Relaxed surfaces of Ti22N29 (C2/m)

Miller indices refer to the conventional cell with roughly a = 16.0 Å, b = 3.0 Å, c = 23.4 Å, beta = 104.2°. A slab's termination, or an adsorbate's site, needn't be the most stable one. Unless it was free, the lattice is the bulk crystal's, which may come from another functional.

A (001) slab (29 N and 22 Ti atoms), relaxed in RPBE:
51
Lattice="3.0051 0 0 -1.5025 8.0655 0 0 0 36.746" pbc="T T F"
N 0 4.086 7.388
Ti 1.503 5.217 7.915
N 0 6.815 8.073
Ti 1.503 8.038 8.622
N 1.503 1.496 8.823
Ti 0 3.001 8.964
N 1.503 4.285 9.594
N 1.503 7.811 10.513
Ti 1.503 1.068 11.04
N 0 2.516 11.238
Ti 1.503 3.953 11.564
N 0 5.36 12.013
Ti 1.503 6.836 12.23
N 1.503 0.071 12.747
N 1.503 3.623 13.696
Ti 0 4.833 14.188
N 1.503 6.399 14.371
Ti 0 7.78 14.711
N 0 1.152 15.181
Ti 1.503 2.68 15.441
N 0 3.921 15.946
N 0 7.442 16.847
Ti 0 0.564 17.182
N 1.503 2.177 17.579
Ti 0 3.77 17.996
N 1.503 5.144 18.373
Ti 0 6.519 18.75
N 0 0.046 19.167
Ti 1.503 1.659 19.564
N 0 2.846 19.899
N 0 6.367 20.8
Ti 1.503 7.609 21.305
N 1.503 1.071 21.565
Ti 0 2.508 22.035
N 1.503 3.889 22.375
Ti 0 5.456 22.558
N 1.503 6.665 23.05
N 0 2.152 23.999
Ti 1.503 3.452 24.516
N 0 4.929 24.733
Ti 1.503 6.335 25.182
N 0 7.772 25.508
Ti 0 1.154 25.706
N 1.503 2.478 26.233
N 1.503 6.003 27.152
Ti 0 7.287 27.782
N 0 0.727 27.923
Ti 1.503 2.25 28.124
N 0 3.473 28.672
Ti 1.503 5.072 28.831
N 0 6.202 29.358

A (001) slab with Cl added as an adsorbate (1 Cl, 58 N and 44 Ti atoms), relaxed in RPBE with the first 52 atoms held:
103
Lattice="6.0101 0 0 -1.5025 8.0655 0 0 0 36.746" pbc="T T F"
N 0 4.086 6.138
N 3.005 4.086 6.138
Ti 1.503 5.217 6.665
Ti 4.508 5.217 6.665
N 0 6.815 6.823
N 3.005 6.815 6.823
Ti 1.503 8.038 7.372
Ti 4.508 8.038 7.372
N 1.503 1.496 7.573
N 4.508 1.496 7.573
Ti 0 3.001 7.714
Ti 3.005 3.001 7.714
N 1.503 4.285 8.344
N 4.508 4.285 8.344
N 1.503 7.811 9.263
N 4.508 7.811 9.263
Ti 1.503 1.068 9.79
Ti 4.508 1.068 9.79
N 0 2.516 9.988
N 3.005 2.516 9.988
Ti 1.503 3.953 10.314
Ti 4.508 3.953 10.314
N 0 5.36 10.763
N 3.005 5.36 10.763
Ti 1.503 6.836 10.98
Ti 4.508 6.836 10.98
N 1.503 0.071 11.497
N 4.508 0.071 11.497
N 1.503 3.623 12.446
N 4.508 3.623 12.446
Ti 0 4.833 12.938
Ti 3.005 4.833 12.938
N 1.503 6.399 13.121
N 4.508 6.399 13.121
Ti 0 7.78 13.461
Ti 3.005 7.78 13.461
N 0 1.152 13.931
N 3.005 1.152 13.931
Ti 1.503 2.68 14.191
Ti 4.508 2.68 14.191
N 0 3.921 14.696
N 3.005 3.921 14.696
N 0 7.442 15.597
N 3.005 7.442 15.597
Ti 0 0.564 15.932
Ti 3.005 0.564 15.932
N 1.503 2.177 16.329
N 4.508 2.177 16.329
Ti 0 3.77 16.746
Ti 3.005 3.77 16.746
N 1.503 5.144 17.123
N 4.508 5.144 17.123
Ti 0 6.53 17.531
Ti 3.005 6.53 17.528
N 0 0.036 17.911
N 3.005 0.036 17.912
Ti 1.503 1.666 18.339
Ti 4.507 1.666 18.341
N 0 2.851 18.625
N 3.005 2.851 18.623
N 0 6.373 19.551
N 3.005 6.37 19.552
Ti 1.502 7.602 20.08
Ti 4.509 7.603 20.081
N 1.503 1.069 20.311
N 4.508 1.068 20.31
Ti 0.003 2.513 20.844
Ti 3.003 2.51 20.849
N 1.503 3.879 21.127
N 4.508 3.888 21.121
Ti 3.006 5.447 21.343
Ti -0.001 5.446 21.356
N 1.504 6.659 21.796
N 4.507 6.66 21.797
N -0.011 2.161 22.765
N 3.016 2.163 22.766
Ti 1.5 3.424 23.332
Ti 4.51 3.422 23.3
N -0.001 4.933 23.472
N 3.006 4.937 23.482
Ti 4.497 6.343 23.975
Ti 1.517 6.355 23.969
N 3.006 7.736 24.268
N 0.001 7.773 24.278
Ti 0.041 1.181 24.564
Ti 2.962 1.184 24.569
N 1.501 2.434 24.997
N 4.509 2.484 25.018
N 1.493 5.993 25.899
N 4.519 5.989 25.906
Ti 3.007 7.284 26.529
Ti -0.001 7.279 26.561
N -0.032 0.711 26.654
N 3.039 0.713 26.652
Ti 4.508 2.231 26.904
Ti 1.5 2.199 27.304
N -0.002 3.472 27.44
N 3.007 3.479 27.434
Ti 1.508 5.063 27.585
Ti 4.504 5.06 27.603
N 0.002 6.184 28.106
N 3.004 6.187 28.102
Cl 1.508 1.449 29.473

A (001) slab (58 N and 44 Ti atoms), relaxed in RPBE with the first 52 atoms held:
102
Lattice="6.0101 0 0 -1.5025 8.0655 0 0 0 36.746" pbc="T T F"
N 0 4.086 6.138
N 3.005 4.086 6.138
Ti 1.503 5.217 6.665
Ti 4.508 5.217 6.665
N 0 6.815 6.823
N 3.005 6.815 6.823
Ti 1.503 8.038 7.372
Ti 4.508 8.038 7.372
N 1.503 1.496 7.573
N 4.508 1.496 7.573
Ti 0 3.001 7.714
Ti 3.005 3.001 7.714
N 1.503 4.285 8.344
N 4.508 4.285 8.344
N 1.503 7.811 9.263
N 4.508 7.811 9.263
Ti 1.503 1.068 9.79
Ti 4.508 1.068 9.79
N 0 2.516 9.988
N 3.005 2.516 9.988
Ti 1.503 3.953 10.314
Ti 4.508 3.953 10.314
N 0 5.36 10.763
N 3.005 5.36 10.763
Ti 1.503 6.836 10.98
Ti 4.508 6.836 10.98
N 1.503 0.071 11.497
N 4.508 0.071 11.497
N 1.503 3.623 12.446
N 4.508 3.623 12.446
Ti 0 4.833 12.938
Ti 3.005 4.833 12.938
N 1.503 6.399 13.121
N 4.508 6.399 13.121
Ti 0 7.78 13.461
Ti 3.005 7.78 13.461
N 0 1.152 13.931
N 3.005 1.152 13.931
Ti 1.503 2.68 14.191
Ti 4.508 2.68 14.191
N 0 3.921 14.696
N 3.005 3.921 14.696
N 0 7.442 15.597
N 3.005 7.442 15.597
Ti 0 0.564 15.932
Ti 3.005 0.564 15.932
N 1.503 2.177 16.329
N 4.508 2.177 16.329
Ti 0 3.77 16.746
Ti 3.005 3.77 16.746
N 1.503 5.144 17.123
N 4.508 5.144 17.123
Ti -0.002 6.52 17.502
Ti 3.003 6.52 17.502
N -0.002 0.046 17.918
N 3.004 0.046 17.918
Ti 1.507 1.66 18.315
Ti 4.512 1.66 18.315
N 0 2.848 18.649
N 3.005 2.848 18.649
N 0 6.371 19.551
N 3.006 6.371 19.551
Ti 1.502 7.614 20.055
Ti 4.508 7.614 20.056
N 1.504 1.074 20.315
N 4.509 1.075 20.315
Ti 0 2.516 20.785
Ti 3.006 2.515 20.783
N 1.503 3.896 21.124
N 4.509 3.895 21.124
Ti 0.001 5.463 21.311
Ti 3.005 5.463 21.31
N 1.503 6.672 21.801
N 4.508 6.672 21.802
N 0.001 2.159 22.75
N 3.006 2.16 22.751
Ti 1.504 3.459 23.265
Ti 4.508 3.46 23.266
N 0.001 4.937 23.484
N 3.006 4.936 23.485
Ti 1.504 6.343 23.936
Ti 4.509 6.344 23.932
N 0.002 7.782 24.259
N 3.006 7.781 24.259
Ti 0.002 1.164 24.457
Ti 3.006 1.163 24.458
N 1.503 2.488 24.984
N 4.509 2.488 24.985
N 1.504 6.013 25.904
N 4.51 6.015 25.904
Ti 0.001 7.3 26.534
Ti 3.007 7.3 26.534
N 0 0.739 26.676
N 3.007 0.739 26.675
Ti 1.502 2.264 26.876
Ti 4.507 2.262 26.874
N 0.001 3.487 27.423
N 3.005 3.487 27.423
Ti 1.505 5.085 27.584
Ti 4.51 5.085 27.583
N 0.001 6.217 28.11
N 3.007 6.216 28.109
